Relaxed point defects in BaZn2As2 (P-3m1)

Each is one defect in a periodic cell, named by the atoms that it adds and removes. Nearby atoms may have rearranged, and its site needn't be the most stable one. Unless it was free, the lattice is the bulk crystal's, which may come from another functional.

As in place of one Ba atom (As21Ba9Zn20, charge -2, atomic moments summing to 0.5 μB), relaxed in r2SCAN+rVV10:
50
Lattice="-6.3832 -3.6853 -7.5589 -10.6386 3.6853 0 4.2554 7.3706 -7.5589" pbc="T T T"
As -6.391 6.128 -12.989
As -10.676 6.165 -12.921
As -4.239 2.442 -12.841
Zn -4.234 4.904 -12.392
Zn -0.006 4.903 -12.287
Zn -12.759 4.936 -12.237
Zn -8.547 4.961 -12.246
Zn -12.815 2.437 -10.393
Zn -8.52 2.454 -10.376
Zn -10.635 6.121 -10.367
Zn -2.144 6.115 -10.376
Zn -6.351 6.163 -10.412
Zn -4.258 2.446 -10.319
As -6.359 8.609 -9.77
As -10.672 1.206 -9.701
As -6.412 1.188 -9.683
As -8.488 4.924 -9.656
As -4.265 4.914 -9.663
As 0.014 4.907 -9.688
As -12.782 4.883 -9.63
Ba -8.5 -0.147 -7.568
Ba -4.34 -0.133 -7.562
Ba -12.9 -0.023 -7.569
Ba -10.585 3.657 -7.577
Ba -6.364 3.667 -7.554
Ba -2.112 3.712 -7.568
Ba 0.002 7.377 -7.552
Ba -4.282 7.465 -7.558
Ba -8.406 7.557 -7.57
As -12.731 2.416 -5.475
As -8.456 2.427 -5.461
As 0.081 2.482 -5.507
As -4.189 2.422 -5.389
As -6.341 6.159 -5.438
As -2.124 6.162 -5.385
As -6.348 -1.24 -5.341
Zn -2.01 1.184 -4.905
Zn -8.453 4.911 -4.764
Zn -10.597 1.191 -4.744
Zn -6.35 1.197 -4.722
Zn -4.241 4.909 -4.73
Zn 0.01 4.919 -4.715
Zn -12.736 2.389 -2.875
Zn 0.046 2.449 -2.906
Zn -8.539 2.461 -2.864
Zn -4.321 2.461 -2.816
As -2.128 1.224 -2.361
As -8.544 4.886 -2.218
As -6.417 1.221 -2.144
As -1.151 0.439 -0.193

As in place of one Zn atom (As21Ba10Zn19, charge +1), relaxed in r2SCAN+rVV10:
50
Lattice="-6.3832 -3.6853 -7.5589 -10.6386 3.6853 0 4.2554 7.3706 -7.5589" pbc="T T T"
Ba -2.121 3.69 -15.106
As -4.264 2.445 -12.984
As -10.626 6.139 -12.979
As -6.388 6.155 -12.974
Zn -12.77 4.918 -12.29
Zn -8.512 4.907 -12.293
Zn -4.325 4.878 -12.322
Zn -10.555 8.569 -12.33
Zn -12.757 2.44 -10.391
Zn -8.499 2.43 -10.407
Zn -4.26 2.367 -10.424
Zn -10.635 6.047 -10.427
As -2.114 6.113 -10.382
Zn -6.428 6.166 -10.419
As -10.629 1.225 -9.706
As -6.385 1.21 -9.698
As -4.335 4.844 -9.738
As 0.067 4.846 -9.746
As -12.773 4.889 -9.711
As -8.498 4.886 -9.718
As -6.385 8.6 -9.69
Ba -12.74 0.027 -7.551
Ba -10.625 3.689 -7.566
Ba -4.271 7.369 -7.55
Ba 0.016 7.37 -7.553
Ba -8.505 0.007 -7.549
Ba -4.242 -0.001 -7.544
Ba -6.401 3.672 -7.532
Ba -2.118 3.66 -7.54
Ba -8.5 7.353 -7.54
As -6.375 -1.216 -5.388
As -12.735 2.481 -5.411
As -8.516 2.489 -5.403
As -4.236 2.484 -5.409
As 0.003 2.463 -5.399
As -6.376 6.155 -5.406
As -2.123 6.15 -5.432
Zn -10.625 1.238 -4.714
Zn -6.381 1.328 -4.747
Zn -2.115 1.254 -4.7
Zn -8.508 4.947 -4.703
Zn -4.243 4.944 -4.727
Zn -0.02 4.91 -4.719
Zn -12.709 2.492 -2.857
Zn 0.016 2.443 -2.816
Zn -8.56 2.494 -2.843
Zn -4.207 2.485 -2.847
As -6.384 1.302 -2.178
As -2.126 1.226 -2.124
As -8.503 4.919 -2.134

Ba in place of one As atom (As19Ba11Zn20, charge +1), relaxed in r2SCAN+rVV10:
50
Lattice="-6.3832 -3.6853 -7.5589 -10.6386 3.6853 0 4.2554 7.3706 -7.5589" pbc="T T T"
As -4.189 2.318 -13.032
As -10.604 6.108 -13.031
As -6.264 6.149 -13.044
Zn -8.501 4.883 -12.385
Zn -12.671 4.837 -12.315
Zn -4.956 4.354 -12.042
Zn -12.771 2.415 -10.479
Zn -8.467 2.422 -10.513
Zn -10.616 6.123 -10.505
Zn -4.172 2.32 -10.403
Zn -6.422 6.158 -10.406
As -10.65 1.192 -9.85
As 0.013 4.867 -9.931
As -6.328 1.164 -9.782
As -12.711 4.859 -9.769
As -8.503 4.874 -9.817
As -4.243 4.879 -9.765
As -6.394 8.577 -9.754
Zn -2.04 6.066 -9.432
Ba -8.609 0.034 -7.913
Ba -4.161 -0.052 -7.652
Ba -6.36 3.638 -7.663
Ba -8.521 7.316 -7.683
Ba -12.758 0 -7.564
Ba -2.079 3.594 -7.561
Ba -10.619 3.662 -7.635
Ba 0.095 7.328 -7.579
Ba -4.268 7.342 -7.535
As -8.478 2.424 -5.516
As -4.204 2.41 -5.455
As 0.069 2.42 -5.467
As -12.702 2.456 -5.465
As -6.357 6.077 -5.464
As -2.046 6.107 -5.453
Zn -4.405 -2.382 -5.03
Zn -4.175 4.901 -4.866
Zn -2.018 1.188 -4.781
Zn -10.627 1.275 -4.754
Zn 0.027 4.826 -4.824
Zn -8.505 4.901 -4.804
Ba -7.143 -0.423 -4.653
Zn -6.337 2.776 -4.231
Zn -12.772 2.403 -2.941
Zn -4.128 2.383 -2.872
Zn 0.045 2.408 -2.907
Zn -8.579 2.442 -2.817
As -2.061 1.153 -2.228
As -8.501 4.859 -2.237
As -6.37 1.233 -2.088
Ba -10.597 3.646 -0.047

Ba in place of one As atom (As19Ba11Zn20, charge +3), loosely relaxed in r2SCAN+rVV10:
50
Lattice="-6.3832 -3.6853 -7.5589 -10.6386 3.6853 0 4.2554 7.3706 -7.5589" pbc="T T T"
As -4.219 2.305 -13.02
As -10.611 6.082 -13.019
As -6.275 6.148 -13.035
Zn -0.043 4.831 -12.413
Zn -8.475 4.868 -12.364
Zn -4.427 4.631 -12.3
Zn -12.713 4.842 -12.327
Zn -4.211 2.318 -10.451
Zn -12.765 2.414 -10.473
Zn -8.473 2.374 -10.527
Zn -10.625 6.059 -10.484
Zn -6.414 6.103 -10.462
As -10.663 1.136 -9.852
As -6.36 1.14 -9.756
As -12.723 4.828 -9.758
As -8.506 4.824 -9.813
As -4.229 4.849 -9.838
As 0.006 4.841 -9.837
Zn -2.087 5.978 -9.705
As -6.422 8.526 -9.724
Ba -4.161 -0.085 -7.758
Ba -8.613 -0.025 -7.834
Ba -6.364 3.648 -7.703
Ba -2.152 3.549 -7.55
Ba -10.605 3.628 -7.634
Ba -8.556 7.277 -7.644
Ba 0.1 7.331 -7.557
Ba -6.371 11.002 -7.594
Ba -12.765 -0.009 -7.532
Ba -4.31 7.31 -7.549
As -0.038 2.42 -5.477
As -6.409 6.059 -5.47
As -2.081 6.106 -5.528
As -12.781 2.447 -5.446
As -4.317 2.392 -5.44
As -8.47 2.489 -5.433
Zn -4.186 4.943 -4.863
Ba -6.584 0.022 -4.825
Zn -0.014 4.842 -4.784
Zn -8.616 4.955 -4.802
Zn -10.653 1.227 -4.715
Zn -2.092 1.18 -4.731
Zn -6.385 3.258 -4.105
Zn -4.177 2.298 -2.865
Zn -12.764 2.395 -2.912
Zn 0.01 2.387 -2.918
Zn -8.597 2.347 -2.805
As -2.083 1.134 -2.184
As -8.485 4.807 -2.23
As -6.377 1.219 -2.016

Ba in place of one As atom (As19Ba11Zn20, charge +5), relaxed in r2SCAN+rVV10:
50
Lattice="-6.3832 -3.6853 -7.5589 -10.6386 3.6853 0 4.2554 7.3706 -7.5589" pbc="T T T"
As -4.266 2.422 -13.052
As -10.642 6.093 -13.07
As -6.4 6.199 -13.032
Zn -8.521 4.836 -12.385
Zn -12.807 4.88 -12.349
Zn -4.75 4.643 -12.194
Zn -9.687 7.974 -11.979
Zn -12.778 2.378 -10.506
Zn -8.522 2.408 -10.525
Zn -4.271 2.351 -10.496
Zn -10.673 5.999 -10.457
Zn -6.484 6.155 -10.445
As -10.646 1.2 -9.795
As -6.414 1.198 -9.797
As -4.349 4.842 -9.791
As -12.756 4.868 -9.832
As -8.54 4.858 -9.819
As -0.067 4.891 -9.758
Zn -2.313 6.029 -9.761
As -6.477 8.572 -9.715
Ba -4.141 0.043 -7.963
Ba -12.778 -0.018 -7.663
Ba -8.571 0.058 -7.701
Ba -10.648 3.683 -7.663
Ba -2.161 3.571 -7.553
Ba -6.444 3.661 -7.649
Ba -8.583 7.307 -7.604
Ba 0.003 7.391 -7.565
Ba -4.372 7.356 -7.542
As -2.142 6.126 -5.55
As -12.739 2.453 -5.473
As -8.595 2.524 -5.489
As -4.289 2.47 -5.46
As -0.045 2.461 -5.457
As -6.437 6.134 -5.463
Zn -0.066 4.906 -4.81
Zn -8.583 4.977 -4.782
Zn -4.257 5.003 -4.794
Ba -5.186 -0.547 -4.708
Zn -10.601 1.24 -4.702
Zn -2.077 1.278 -4.684
Zn -6.494 2.352 -4.402
Zn -0.007 2.439 -2.902
Zn -8.691 2.434 -2.849
Zn -12.752 2.519 -2.809
Zn -4.192 2.472 -2.832
As -6.459 1.164 -2.203
As -2.143 1.229 -2.158
As -8.539 4.853 -2.209
Ba -10.67 3.632 -0.108

Ba in place of one As atom (As19Ba11Zn20, charge -1), loosely relaxed in r2SCAN+rVV10:
50
Lattice="-6.3832 -3.6853 -7.5589 -10.6386 3.6853 0 4.2554 7.3706 -7.5589" pbc="T T T"
As -4.296 2.425 -12.992
As -10.767 6.205 -13.037
As -6.54 6.328 -12.93
Zn -4.299 5.055 -12.544
Zn -8.644 4.89 -12.383
Zn -12.829 4.877 -12.347
Zn -8.802 7.515 -11.658
Zn -4.303 2.45 -10.479
Zn -12.802 2.422 -10.395
Zn -8.585 2.442 -10.434
Zn -6.383 6.131 -10.43
Zn -10.729 6.2 -10.384
As -4.258 4.907 -9.878
As -6.443 1.239 -9.765
As -12.803 4.918 -9.799
As -8.57 4.934 -9.799
As -6.434 8.599 -9.767
As -10.692 1.225 -9.707
As -0.023 4.929 -9.484
Zn -2.181 6.164 -9.483
Ba -4.26 0.11 -7.715
Ba -6.419 3.73 -7.65
Ba -12.868 -0.004 -7.65
Ba -10.686 3.728 -7.607
Ba -8.508 7.321 -7.568
Ba -8.531 0.018 -7.542
Ba -2.203 3.651 -7.545
Ba -4.374 7.362 -7.526
Ba -0.018 7.488 -7.502
As -12.861 2.535 -5.439
As -0.044 2.522 -5.441
As -8.571 2.61 -5.442
As -4.29 2.559 -5.44
As -6.416 6.109 -5.384
As -2.138 6.178 -5.425
Zn -6.475 1.245 -5.031
Zn -2.173 1.337 -4.811
Zn -10.652 1.45 -4.787
Zn -4.251 4.949 -4.768
Zn -0.021 4.937 -4.789
Ba -5.298 -1.762 -4.701
Zn -8.603 5.007 -4.74
Zn -8.532 2.455 -2.888
Zn -4.328 2.497 -2.908
Zn -0.072 2.484 -2.878
Zn -2.212 -1.176 -2.835
As -6.415 1.197 -2.346
As -2.209 1.289 -2.254
As -8.605 4.931 -2.163
Ba -0.153 -0.035 -0.193

Ba in place of one As atom (As19Ba11Zn20, charge +2, atomic moments summing to 0.5 μB), relaxed in r2SCAN+rVV10:
50
Lattice="-6.3832 -3.6853 -7.5589 -10.6386 3.6853 0 4.2554 7.3706 -7.5589" pbc="T T T"
As -4.206 2.303 -13.03
As -10.602 6.057 -13.031
As -6.273 6.137 -13.031
Zn -0.043 4.806 -12.437
Zn -8.458 4.858 -12.36
Zn -4.431 4.621 -12.281
Zn -12.705 4.829 -12.334
Zn -4.221 2.335 -10.457
Zn -12.78 2.428 -10.452
Zn -8.493 2.396 -10.504
Zn -10.629 6.078 -10.491
Zn -6.41 6.112 -10.455
As -0.009 4.852 -9.868
As -10.667 1.145 -9.836
As -6.37 1.144 -9.761
As -8.517 4.842 -9.803
As -4.243 4.848 -9.827
As -12.736 4.854 -9.771
As -6.419 8.535 -9.738
Zn -2.106 6.015 -9.631
Ba -4.142 -0.072 -7.763
Ba -8.634 -0.013 -7.826
Ba -6.393 3.635 -7.695
Ba -8.545 7.281 -7.657
Ba -12.76 -0.022 -7.55
Ba -10.623 3.626 -7.635
Ba -2.128 3.567 -7.556
Ba 0.088 7.319 -7.551
Ba -6.364 10.991 -7.601
Ba -4.313 7.313 -7.546
As -12.793 2.441 -5.457
As -8.5 2.445 -5.462
As -4.278 2.388 -5.45
As -0.017 2.422 -5.482
As -2.071 6.101 -5.5
As -6.391 6.03 -5.45
Ba -6.524 0.031 -4.777
Zn -2.099 1.182 -4.758
Zn -0.002 4.846 -4.787
Zn -8.616 4.918 -4.813
Zn -4.159 4.902 -4.846
Zn -10.655 1.229 -4.739
Zn -6.384 3.303 -4.097
Zn -4.199 2.309 -2.866
Zn -12.767 2.398 -2.922
Zn 0.007 2.389 -2.924
Zn -8.569 2.343 -2.826
As -2.089 1.14 -2.204
As -8.506 4.816 -2.24
As -6.383 1.199 -1.984

Ba in place of one As atom (As19Ba11Zn20, charge +4, atomic moments summing to 0.3 μB), relaxed in r2SCAN+rVV10:
50
Lattice="-6.3832 -3.6853 -7.5589 -10.6386 3.6853 0 4.2554 7.3706 -7.5589" pbc="T T T"
As -4.23 2.32 -13.028
As -10.619 6.071 -13.032
As -6.291 6.174 -13.04
Zn -8.476 4.864 -12.369
Zn -12.738 4.85 -12.302
Zn -10.371 8.389 -12.295
Zn -4.655 4.557 -12.213
Zn -12.769 2.416 -10.476
Zn -8.469 2.377 -10.542
Zn -10.615 6.026 -10.473
Zn -4.203 2.321 -10.447
Zn -6.41 6.131 -10.443
As -10.668 1.136 -9.873
As -6.353 1.144 -9.78
As -12.721 4.832 -9.757
As -8.491 4.825 -9.824
As 0.011 4.846 -9.838
As -4.216 4.863 -9.831
Zn -2.081 5.994 -9.694
As -6.411 8.54 -9.708
Ba -8.642 0.016 -7.877
Ba -4.143 -0.076 -7.786
Ba -6.379 3.648 -7.714
Ba -12.753 -0.016 -7.565
Ba -10.593 3.618 -7.648
Ba -8.552 7.283 -7.636
Ba 0.097 7.345 -7.56
Ba -6.36 11.007 -7.604
Ba -2.154 3.54 -7.542
Ba -4.315 7.331 -7.547
As -4.353 2.39 -5.453
As -0.056 2.417 -5.483
As -12.751 2.466 -5.453
As -6.418 6.066 -5.474
As -2.091 6.116 -5.547
As -8.477 2.476 -5.445
Zn -4.195 4.943 -4.864
Ba -6.6 -0.025 -4.807
Zn -0.032 4.845 -4.802
Zn -8.625 4.955 -4.811
Zn -10.63 1.238 -4.683
Zn -2.146 1.213 -4.72
Zn -6.4 3.274 -4.142
Zn -4.201 2.297 -2.868
Zn -12.728 2.43 -2.882
Zn 0.02 2.386 -2.93
Zn -8.571 2.332 -2.812
As -2.085 1.157 -2.185
As -8.476 4.798 -2.246
As -6.378 1.189 -2.011

Zn in place of one As atom (As19Ba10Zn21, charge +1), loosely relaxed in r2SCAN+rVV10:
50
Lattice="-6.3832 -3.6853 -7.5589 -10.6386 3.6853 0 4.2554 7.3706 -7.5589" pbc="T T T"
As -10.575 6.087 -13.009
As -6.35 6.121 -12.955
As -4.213 2.544 -12.934
Zn -10.393 8.529 -12.53
Zn -12.759 4.943 -12.296
Zn -8.485 4.87 -12.289
Zn -4.256 5.025 -12.123
Zn -10.662 6.134 -10.45
Zn -12.763 2.43 -10.403
Zn -8.5 2.44 -10.387
Zn -4.275 2.419 -10.378
Zn -6.448 6.128 -10.367
Zn -2.418 6.144 -10.291
As -0.175 4.965 -9.975
As -10.62 1.189 -9.702
As -6.389 1.195 -9.675
As -12.767 4.891 -9.726
As -8.541 4.915 -9.707
As -6.444 8.581 -9.692
As -4.384 4.856 -9.577
Ba -12.73 -0.016 -7.574
Ba -4.177 -0.026 -7.598
Ba -10.597 3.685 -7.594
Ba -2.132 3.662 -7.559
Ba -0.011 7.339 -7.556
Ba -8.573 7.414 -7.581
Ba -8.474 -0.04 -7.542
Ba -6.44 3.633 -7.509
Ba -4.29 7.344 -7.522
As -8.507 2.438 -5.39
As -4.244 2.4 -5.397
As -12.616 2.475 -5.446
As 0.026 2.478 -5.405
As -2.118 6.102 -5.395
As -6.4 6.153 -5.416
Zn -6.159 -1.405 -5.144
Zn -10.597 1.192 -4.714
Zn -2.08 1.22 -4.703
Zn -8.512 4.938 -4.71
Zn -4.277 4.909 -4.722
Zn 0.018 4.936 -4.687
Zn -6.407 1.441 -4.581
Zn -12.814 2.442 -2.889
Zn -8.584 2.445 -2.802
Zn -4.227 2.429 -2.815
Zn -0.001 2.438 -2.829
As -8.51 4.884 -2.16
As -6.44 1.193 -2.128
As -2.134 1.193 -2.128
Ba -10.603 3.659 -0.025

Zn in place of one As atom (As19Ba10Zn21, charge +3), relaxed in r2SCAN+rVV10:
50
Lattice="-6.3832 -3.6853 -7.5589 -10.6386 3.6853 0 4.2554 7.3706 -7.5589" pbc="T T T"
As -4.234 2.453 -13.003
As -10.65 6.151 -12.994
As -6.364 6.185 -12.997
Zn -12.78 4.908 -12.28
Zn -8.492 4.895 -12.293
Zn -4.535 4.748 -12.236
Zn -10.345 8.452 -12.222
Zn -12.759 2.421 -10.425
Zn -8.502 2.436 -10.437
Zn -4.225 2.385 -10.414
Zn -10.645 6.069 -10.417
Zn -6.424 6.182 -10.4
Zn -2.104 6.109 -10.009
As -8.499 4.901 -9.751
As -4.221 4.908 -9.798
As -0.003 4.896 -9.781
As -10.624 1.2 -9.742
As -6.366 1.226 -9.732
As -12.759 4.874 -9.717
As -6.399 8.604 -9.689
Ba -8.527 0.039 -7.653
Ba -12.755 -0.012 -7.602
Ba -4.225 -0.011 -7.642
Ba -10.623 3.68 -7.611
Ba -6.383 3.701 -7.602
Ba -8.533 7.357 -7.571
Ba 0.03 7.39 -7.557
Ba -2.112 3.647 -7.538
Ba -4.273 7.383 -7.539
As -2.124 6.149 -5.455
As -12.748 2.49 -5.424
As -8.542 2.47 -5.444
As -4.241 2.458 -5.445
As 0.009 2.459 -5.417
As -6.387 6.155 -5.434
Zn -6.458 -1.168 -4.983
Zn -10.626 1.237 -4.688
Zn -2.114 1.253 -4.702
Zn -6.396 1.587 -4.686
Zn -0.028 4.914 -4.734
Zn -8.508 4.957 -4.733
Zn -4.264 4.953 -4.746
Zn -4.192 2.447 -2.862
Zn -8.569 2.462 -2.856
Zn 0.024 2.453 -2.858
Zn -12.733 2.489 -2.839
As -6.384 1.182 -2.254
As -8.496 4.887 -2.167
As -2.109 1.229 -2.147
Ba -10.633 3.7 -0.059

Zn in place of one As atom (As19Ba10Zn21, charge -1), relaxed in r2SCAN+rVV10:
50
Lattice="-6.3832 -3.6853 -7.5589 -10.6386 3.6853 0 4.2554 7.3706 -7.5589" pbc="T T T"
As -4.287 2.382 -12.951
As -10.646 6.083 -12.979
As -6.468 6.163 -12.979
Zn -4.26 4.953 -12.501
Zn -12.786 4.892 -12.284
Zn -8.542 4.914 -12.308
Zn -12.759 2.444 -10.384
Zn -8.499 2.451 -10.386
Zn -4.244 2.469 -10.417
Zn -10.654 6.147 -10.434
Zn -6.382 6.132 -10.432
Zn -2.199 6.328 -10.326
As -0.083 4.971 -9.883
As -4.24 4.944 -9.785
As -10.624 1.216 -9.681
As -6.377 1.222 -9.683
As -12.766 4.903 -9.684
As -8.51 4.919 -9.708
As -6.392 8.59 -9.713
Ba -10.575 3.678 -7.556
Ba -6.357 3.684 -7.562
Ba -2.134 3.696 -7.569
Ba -8.549 7.379 -7.605
Ba -8.468 -0.028 -7.481
Ba -4.243 -0.004 -7.519
Ba -12.812 0.066 -7.541
Ba -4.272 7.348 -7.542
Ba 0.019 7.37 -7.544
Ba -6.385 11.021 -7.541
As -12.651 2.502 -5.42
As -8.436 2.455 -5.377
As -4.238 2.461 -5.382
As 0.006 2.451 -5.438
As -6.377 6.126 -5.403
As -2.107 6.131 -5.389
Zn -6.355 -1.357 -5.289
Zn -14.815 1.261 -4.971
Zn -10.583 1.245 -4.741
Zn -2.104 1.261 -4.734
Zn -8.515 4.916 -4.732
Zn -4.221 4.898 -4.719
Zn 0.007 4.868 -4.734
Zn -6.353 1.089 -4.608
Zn -12.778 2.455 -2.874
Zn -8.503 2.461 -2.825
Zn -4.258 2.455 -2.815
Zn -0.018 2.466 -2.841
As -2.133 1.229 -2.152
As -8.537 4.924 -2.17
As -6.386 1.308 -1.995

Zn in place of one As atom (As19Ba10Zn21, charge -3), relaxed in r2SCAN+rVV10:
50
Lattice="-6.3832 -3.6853 -7.5589 -10.6386 3.6853 0 4.2554 7.3706 -7.5589" pbc="T T T"
Ba -2.116 3.671 -15.048
As -4.256 2.412 -12.925
As -10.63 6.097 -12.914
As -6.447 6.173 -12.918
Zn -4.132 5.01 -12.41
Zn -0.132 4.999 -12.39
Zn -12.754 4.886 -12.274
Zn -8.53 4.919 -12.279
Zn -2.177 6.06 -10.618
Zn -12.772 2.443 -10.377
Zn -8.518 2.423 -10.367
Zn -4.288 2.483 -10.382
Zn -6.359 6.078 -10.378
Zn -10.643 6.173 -10.369
As -10.67 1.198 -9.69
As -6.401 1.19 -9.701
As -12.785 4.909 -9.697
As -8.526 4.878 -9.666
As -6.384 8.565 -9.683
As -4.28 4.878 -9.62
As -0.018 4.906 -9.647
Ba -2.116 3.705 -7.561
Ba -8.492 7.348 -7.55
Ba -4.233 7.351 -7.557
Ba -12.819 0.002 -7.528
Ba -8.532 0.017 -7.484
Ba -4.245 -0.003 -7.484
Ba -6.394 3.627 -7.525
Ba -10.646 3.678 -7.532
Ba 0.028 7.362 -7.534
Zn -6.389 -1.207 -5.568
As -12.722 2.465 -5.382
As -8.509 2.514 -5.366
As -4.192 2.511 -5.375
As 0.011 2.461 -5.405
As -6.354 6.119 -5.4
As -2.081 6.155 -5.381
Zn -6.369 1.112 -4.855
Zn -2.094 1.236 -4.722
Zn -10.626 1.27 -4.709
Zn -8.521 4.926 -4.714
Zn -4.2 4.922 -4.717
Zn 0.031 4.879 -4.723
Zn -12.802 2.402 -2.828
Zn -8.467 2.399 -2.824
Zn -4.297 2.4 -2.83
Zn -0.006 2.421 -2.79
As -6.374 1.161 -2.118
As -2.134 1.199 -2.146
As -8.518 4.889 -2.145

Zn in place of one As atom (As19Ba10Zn21, charge +2, atomic moments summing to 0.4 μB), relaxed in r2SCAN+rVV10:
50
Lattice="-6.3832 -3.6853 -7.5589 -10.6386 3.6853 0 4.2554 7.3706 -7.5589" pbc="T T T"
As -4.212 2.491 -12.983
As -10.6 6.103 -13.009
As -6.359 6.158 -12.992
Zn -10.384 8.473 -12.373
Zn -12.756 4.918 -12.29
Zn -8.482 4.871 -12.292
Zn -4.451 4.835 -12.193
Zn -12.756 2.439 -10.423
Zn -4.234 2.396 -10.404
Zn -8.5 2.454 -10.415
Zn -10.657 6.12 -10.438
Zn -6.429 6.173 -10.391
Zn -2.243 6.212 -10.172
As -0.094 4.954 -9.891
As -10.617 1.215 -9.719
As -6.371 1.226 -9.719
As -12.755 4.89 -9.719
As -8.516 4.923 -9.735
As -4.281 4.899 -9.722
As -6.41 8.604 -9.704
Ba -12.749 0.011 -7.581
Ba -8.487 0.011 -7.601
Ba -4.217 -0.01 -7.621
Ba -10.597 3.691 -7.602
Ba -6.405 3.669 -7.563
Ba -2.134 3.664 -7.557
Ba -8.554 7.392 -7.594
Ba 0.007 7.372 -7.566
Ba -4.273 7.362 -7.546
As -4.269 2.411 -5.41
As -12.695 2.493 -5.43
As -8.518 2.459 -5.418
As 0.016 2.473 -5.424
As -2.125 6.121 -5.428
As -6.391 6.153 -5.435
Zn -6.238 -1.289 -5.108
Zn -10.605 1.221 -4.712
Zn -2.108 1.257 -4.703
Zn -8.509 4.947 -4.736
Zn -4.276 4.912 -4.728
Zn -0.014 4.921 -4.727
Zn -6.431 1.413 -4.617
Zn -12.767 2.476 -2.865
Zn 0.014 2.458 -2.853
Zn -8.56 2.479 -2.837
Zn -4.225 2.46 -2.83
As -8.499 4.907 -2.177
As -2.121 1.227 -2.14
As -6.409 1.252 -2.133
Ba -10.604 3.676 -0.06

Zn in place of one As atom (As19Ba10Zn21, charge -2, atomic moments summing to 0.4 μB), loosely relaxed in r2SCAN+rVV10:
50
Lattice="-6.3832 -3.6853 -7.5589 -10.6386 3.6853 0 4.2554 7.3706 -7.5589" pbc="T T T"
Ba -2.117 3.673 -15.051
As -4.269 2.403 -12.942
As -10.626 6.081 -12.943
As -6.434 6.166 -12.93
Zn -4.162 4.978 -12.389
Zn -0.033 4.953 -12.448
Zn -12.769 4.888 -12.278
Zn -8.523 4.914 -12.292
Zn -12.77 2.432 -10.376
Zn -8.516 2.423 -10.374
Zn -4.273 2.456 -10.396
Zn -6.389 6.104 -10.384
Zn -2.209 6.125 -10.417
Zn -10.655 6.151 -10.401
As -10.653 1.191 -9.679
As -6.395 1.194 -9.695
As -12.782 4.896 -9.692
As -8.529 4.888 -9.684
As -4.289 4.883 -9.665
As -0.051 4.912 -9.73
As -6.398 8.58 -9.683
Ba -2.119 3.685 -7.559
Ba -8.521 7.36 -7.565
Ba -12.806 -0.001 -7.542
Ba -8.491 -0.006 -7.464
Ba -4.248 -0.014 -7.483
Ba -6.392 3.644 -7.534
Ba -10.618 3.67 -7.545
Ba -4.252 7.358 -7.547
Ba 0.007 7.366 -7.538
Zn -6.353 -1.236 -5.409
As -12.686 2.466 -5.395
As -8.486 2.509 -5.371
As -4.19 2.513 -5.384
As 0.006 2.458 -5.414
As -6.365 6.123 -5.399
As -2.087 6.15 -5.392
Zn -6.351 1.142 -4.812
Zn -2.094 1.235 -4.724
Zn -10.602 1.265 -4.717
Zn -8.523 4.927 -4.719
Zn -4.202 4.929 -4.713
Zn 0.014 4.879 -4.724
Zn -12.804 2.413 -2.84
Zn -8.496 2.426 -2.824
Zn -4.291 2.408 -2.834
Zn -0.016 2.425 -2.815
As -6.397 1.194 -2.107
As -2.143 1.2 -2.142
As -8.527 4.896 -2.144
